Relaxed structures from a DFT study of these cases:
- a layer of atomic O on the Si-terminated tetragonal MoSi2(112) surface; 4.8 O atoms/nm²
- subsurface interstitial O under the Si-terminated tetragonal MoSi2(112) surface
- inward diffusion of O at the Si-terminated tetragonal MoSi2(112) surface
- outward diffusion of O at the Si-terminated tetragonal MoSi2(112) surface
- the transition state for diffusion of O into the Si-terminated tetragonal MoSi2(112) surface

They can include metastable forms, forms that only their symmetry keeps from distorting, and reference structures, such as a clean host or a free molecule. Many lattices were held, and may come from another functional. Learned potentials proposed many of the starting structures, and made any amorphous part.

A slab (20 Mo, 4 O and 48 Si atoms), relaxed in rev-vdW-DF2 with the first 20 atoms held:
72
Lattice="9.0932 0 0 -4.5466 9.0856 0 0 0 24" pbc="T T F"
Si 2.273 3.452 5.5
Si 6.82 3.452 5.5
Si -2.273 7.995 5.5
Si 2.273 7.995 5.5
Si 0 2.289 6.172
Si 4.546 2.289 6.172
Si 0 6.832 6.172
Si 4.546 6.832 6.172
Mo 2.273 1.168 6.82
Mo 6.82 1.168 6.82
Mo -2.273 5.711 6.82
Mo 2.273 5.711 6.82
Si 0 0.047 7.468
Si 4.546 0.047 7.468
Si 0 4.59 7.468
Si 4.546 4.59 7.468
Si 2.273 3.426 8.141
Si 6.82 3.426 8.141
Si -2.273 7.969 8.141
Si 2.273 7.969 8.141
Mo -0.017 2.273 8.809
Mo 4.564 2.272 8.809
Mo -0.02 6.847 8.798
Mo 4.566 6.848 8.796
Si 6.819 1.137 9.408
Si 2.276 1.156 9.388
Si -2.273 5.688 9.394
Si 2.272 5.738 9.374
Si 0.009 4.554 10.087
Si 4.536 4.551 10.071
Si -4.535 9.08 10.145
Si -0.01 9.083 10.143
Mo 2.273 3.557 10.604
Mo 6.818 3.412 10.758
Mo -2.275 7.944 10.794
Mo 2.272 7.947 10.778
Si -0.103 2.274 11.389
Si 4.651 2.283 11.427
Si 0.006 6.808 11.401
Si 4.539 6.796 11.404
Si 6.815 1.081 12.116
Si -2.279 5.643 12.096
Si 2.273 5.619 12.086
O 2.255 2.299 12.169
Si 2.285 0.687 12.398
Mo -0.01 4.496 12.744
Mo 4.549 4.508 12.717
Mo 0.033 9.02 12.819
Mo 4.517 8.997 12.809
Si 6.845 3.364 13.349
Si 2.284 7.892 13.384
Si 2.235 3.356 13.565
Si -2.285 7.785 13.583
Si -0.023 2.168 13.988
Si -0.011 6.725 13.985
Si 4.502 6.684 14.047
Si 4.492 2.257 14.115
Mo 2.253 5.596 14.647
Mo 6.838 1.037 14.691
Mo -2.271 5.569 14.699
Mo 2.288 0.956 14.907
Si 4.461 4.614 15.382
Si -0.059 0.275 15.623
Si 4.569 0.276 15.649
Si -0.031 4.877 15.558
Si 6.343 3.21 15.781
Si 1.96 7.734 15.891
Si 1.908 3.181 16.031
Si -2.659 7.718 16.038
O 0.398 3.654 16.672
O 4.855 8.034 16.652
O 0.515 8.114 16.716

A slab (20 Mo, 4 O and 48 Si atoms), relaxed in rev-vdW-DF2 with the first 20 atoms held:
72
Lattice="9.0932 0 0 -4.5466 9.0856 0 0 0 24" pbc="T T F"
Si 2.273 3.452 5.5
Si 6.82 3.452 5.5
Si -2.273 7.995 5.5
Si 2.273 7.995 5.5
Si 0 2.289 6.172
Si 4.546 2.289 6.172
Si 0 6.832 6.172
Si 4.546 6.832 6.172
Mo 2.273 1.168 6.82
Mo 6.82 1.168 6.82
Mo -2.273 5.711 6.82
Mo 2.273 5.711 6.82
Si 0 0.047 7.468
Si 4.546 0.047 7.468
Si 0 4.59 7.468
Si 4.546 4.59 7.468
Si 2.273 3.426 8.141
Si 6.82 3.426 8.141
Si -2.273 7.969 8.141
Si 2.273 7.969 8.141
Mo 0.003 2.293 8.77
Mo 4.544 2.291 8.77
Mo 0.001 6.839 8.785
Mo 4.546 6.839 8.775
Si 2.277 1.154 9.406
Si 6.817 1.157 9.406
Si -2.272 5.705 9.409
Si 2.272 5.704 9.405
Si 0.003 0.005 10.114
Si 4.548 0.011 10.128
Si 4.547 4.545 10.088
Si -0.003 4.56 10.103
Mo 2.272 3.433 10.721
Mo 6.819 3.428 10.712
Mo -2.278 7.956 10.749
Mo 2.281 7.959 10.756
Si 0.002 2.299 11.388
Si 4.55 2.295 11.438
Si 4.551 6.833 11.401
Si -0.005 6.858 11.456
Si 2.272 1.118 12.05
Si 6.816 1.115 12.065
Si -2.258 5.714 12.092
Si 2.248 5.695 12.065
Mo 4.539 0.038 12.663
Mo -0.014 4.528 12.703
Mo 4.551 4.539 12.68
Mo -4.543 9.081 12.695
Si 2.306 3.415 13.297
Si 6.83 3.385 13.258
Si -2.254 7.979 13.536
Si 2.233 7.97 13.499
Si -0.008 2.26 13.928
Si 4.507 6.745 13.975
Si 4.512 2.152 14.251
Si -0.008 7.018 14.322
Mo 2.185 1.199 14.601
Mo 6.929 1.161 14.624
Mo -2.31 5.608 14.631
Mo 2.255 5.598 14.562
Si 4.442 4.568 15.26
Si -0.067 4.858 15.387
Si 0.008 0.299 15.475
Si 6.463 3.313 15.674
Si 1.861 3.31 15.792
O 0.029 7.956 15.893
Si 5.638 0.175 16.332
Si -2.868 7.273 16.358
O 4.673 7.968 16.429
Si -1.367 9.055 16.485
O 0.432 3.762 16.623
O 4.465 0.622 17.444

A slab (20 Mo, 4 O and 48 Si atoms), relaxed in rev-vdW-DF2 with the first 20 atoms held:
72
Lattice="9.0932 0 0 -4.5466 9.0856 0 0 0 24" pbc="T T F"
Si 2.273 3.452 5.5
Si 6.82 3.452 5.5
Si -2.273 7.995 5.5
Si 2.273 7.995 5.5
Si 0 2.289 6.172
Si 4.546 2.289 6.172
Si 0 6.832 6.172
Si 4.546 6.832 6.172
Mo 2.273 1.168 6.82
Mo 6.82 1.168 6.82
Mo -2.273 5.711 6.82
Mo 2.273 5.711 6.82
Si 0 0.047 7.468
Si 4.546 0.047 7.468
Si 0 4.59 7.468
Si 4.546 4.59 7.468
Si 2.273 3.426 8.141
Si 6.82 3.426 8.141
Si -2.273 7.969 8.141
Si 2.273 7.969 8.141
Mo 0.003 2.294 8.776
Mo 4.544 2.292 8.781
Mo 0.002 6.838 8.786
Mo 4.545 6.837 8.78
Si 2.277 1.153 9.403
Si 6.817 1.157 9.402
Si -2.273 5.704 9.405
Si 2.273 5.701 9.4
Si 0.004 0.006 10.11
Si 4.544 0.014 10.136
Si 4.546 4.547 10.095
Si -0.005 4.553 10.108
Mo 2.27 3.429 10.727
Mo 6.819 3.426 10.722
Mo -2.275 7.959 10.748
Mo 2.278 7.963 10.745
Si 0.001 2.301 11.39
Si 4.546 2.297 11.446
Si 4.556 6.84 11.404
Si -0.004 6.858 11.416
Si 2.275 1.12 12.048
Si 6.814 1.118 12.058
Si -2.271 5.719 12.085
Si 2.266 5.687 12.053
Mo 0.015 0.008 12.696
Mo 4.523 0.014 12.709
Mo 4.555 4.545 12.691
Mo -0.028 4.557 12.733
Si 2.305 3.443 13.298
Si 6.821 3.388 13.268
Si 2.284 7.976 13.394
Si -2.274 8 13.574
Si -0.026 2.254 13.944
Si 4.489 6.771 14
Si -0.027 6.887 14.115
Si 4.487 2.169 14.214
Mo 6.899 1.135 14.601
Mo 2.172 1.242 14.627
Mo -2.322 5.609 14.632
Mo 2.246 5.647 14.553
Si 4.403 4.645 15.298
Si -0.194 4.72 15.404
Si -0.033 0.294 15.479
Si 6.329 3.261 15.667
Si 1.896 3.413 15.779
O 0.852 7.076 15.787
Si 1.164 8.726 16.033
Si -2.82 7.297 16.343
O 4.697 7.955 16.404
Si 2.987 0.157 16.569
O 0.444 3.753 16.645
O 4.536 0.013 17.168

A slab (20 Mo, 4 O and 48 Si atoms), relaxed in rev-vdW-DF2 with the first 20 atoms held:
72
Lattice="9.0932 0 0 -4.5466 9.0856 0 0 0 24" pbc="T T F"
Si 2.273 3.452 5.5
Si 6.82 3.452 5.5
Si -2.273 7.995 5.5
Si 2.273 7.995 5.5
Si 0 2.289 6.172
Si 4.546 2.289 6.172
Si 0 6.832 6.172
Si 4.546 6.832 6.172
Mo 2.273 1.168 6.82
Mo 6.82 1.168 6.82
Mo -2.273 5.711 6.82
Mo 2.273 5.711 6.82
Si 0 0.047 7.468
Si 4.546 0.047 7.468
Si 0 4.59 7.468
Si 4.546 4.59 7.468
Si 2.273 3.426 8.141
Si 6.82 3.426 8.141
Si -2.273 7.969 8.141
Si 2.273 7.969 8.141
Mo -0.001 2.293 8.798
Mo 4.547 2.294 8.804
Mo 0 6.837 8.799
Mo 4.548 6.841 8.805
Si 2.272 1.161 9.407
Si 6.822 1.16 9.398
Si -2.274 5.707 9.403
Si 2.272 5.7 9.394
Si 0.009 0.004 10.119
Si 4.547 0.009 10.086
Si -0.007 4.546 10.114
Si 4.544 4.55 10.103
Mo 2.275 3.421 10.75
Mo 6.806 3.416 10.759
Mo -2.256 7.98 10.78
Mo 2.262 7.974 10.755
Si 0.008 2.281 11.388
Si 4.542 2.305 11.427
Si 4.554 6.846 11.402
Si -0.003 6.86 11.366
Si 2.285 1.144 12.094
Si 6.819 1.13 12.06
Si -2.288 5.707 12.086
Si 2.264 5.686 12.065
Mo 0.007 0.011 12.745
Mo -0.018 4.532 12.708
Mo 4.527 4.569 12.722
Mo 4.542 0.031 12.838
Si 6.833 3.403 13.316
Si 2.248 3.453 13.327
Si 2.37 7.941 13.328
Si -2.301 8.009 13.536
Si -0.06 6.734 13.841
Si -0.051 2.259 13.984
Si 4.528 6.771 14.026
Si 4.463 2.377 14.151
Mo 6.794 1.081 14.598
Mo -2.276 5.624 14.635
Mo 2.195 5.73 14.632
Mo 2.219 1.258 14.662
O 0.41 8.855 14.979
Si 4.425 4.727 15.366
Si -0.023 0.323 15.513
Si -0.067 5.005 15.593
Si 6.327 3.274 15.717
Si 1.863 3.409 15.832
Si 1.62 7.858 15.984
Si -2.538 7.564 16.165
Si 3.804 0.058 16.321
O 4.971 8.1 16.514
O 0.418 3.771 16.675
O 0.541 8.419 17.228

A slab (20 Mo, 4 O and 48 Si atoms), relaxed in rev-vdW-DF2 with the first 20 atoms held:
72
Lattice="9.0932 0 0 -4.5466 9.0856 0 0 0 24" pbc="T T F"
Si 2.273 3.452 5.5
Si 6.82 3.452 5.5
Si -2.273 7.995 5.5
Si 2.273 7.995 5.5
Si 0 2.289 6.172
Si 4.546 2.289 6.172
Si 0 6.832 6.172
Si 4.546 6.832 6.172
Mo 2.273 1.168 6.82
Mo 6.82 1.168 6.82
Mo -2.273 5.711 6.82
Mo 2.273 5.711 6.82
Si 0 0.047 7.468
Si 4.546 0.047 7.468
Si 0 4.59 7.468
Si 4.546 4.59 7.468
Si 2.273 3.426 8.141
Si 6.82 3.426 8.141
Si -2.273 7.969 8.141
Si 2.273 7.969 8.141
Mo -0.001 2.294 8.792
Mo 4.548 2.293 8.796
Mo 0.005 6.836 8.795
Mo 4.542 6.836 8.794
Si 2.278 1.162 9.404
Si 6.818 1.155 9.396
Si -2.274 5.705 9.392
Si 2.273 5.702 9.402
Si 0.004 0.005 10.116
Si 4.546 0.012 10.127
Si 0 4.549 10.106
Si 4.542 4.544 10.1
Mo 6.815 3.428 10.745
Mo -2.277 7.961 10.737
Mo 2.271 3.428 10.763
Mo 2.278 7.967 10.778
Si 0.011 2.286 11.368
Si 4.545 2.299 11.421
Si 4.545 6.842 11.392
Si 0.008 6.853 11.38
Si -2.282 5.687 12.044
Si 2.286 1.142 12.098
Si 6.823 1.137 12.058
Si 2.263 5.709 12.09
Mo 0.023 0.015 12.727
Mo 4.53 0.025 12.726
Mo 0.013 4.56 12.741
Mo 4.515 4.554 12.74
Si 2.282 3.42 13.349
Si 6.851 3.401 13.295
Si -2.271 7.973 13.321
Si 2.284 8.013 13.462
Si -0.025 2.255 13.903
Si -0.076 6.829 13.913
Si 4.464 6.773 13.984
Si 4.522 2.245 14.119
Mo 6.892 1.18 14.602
Mo -2.319 5.666 14.578
Mo 2.265 1.103 14.719
Mo 2.193 5.678 14.694
Si 4.426 4.71 15.373
Si -0.152 4.874 15.456
Si -0.052 0.466 15.601
Si 6.328 3.364 15.703
Si 1.816 3.288 15.843
Si -2.867 7.72 15.801
Si 4.077 0.06 15.987
O 5.822 0.069 16.089
Si 1.282 7.374 16.26
O 0.331 3.685 16.591
O 4.824 8.198 16.625
O -0.291 7.697 16.906
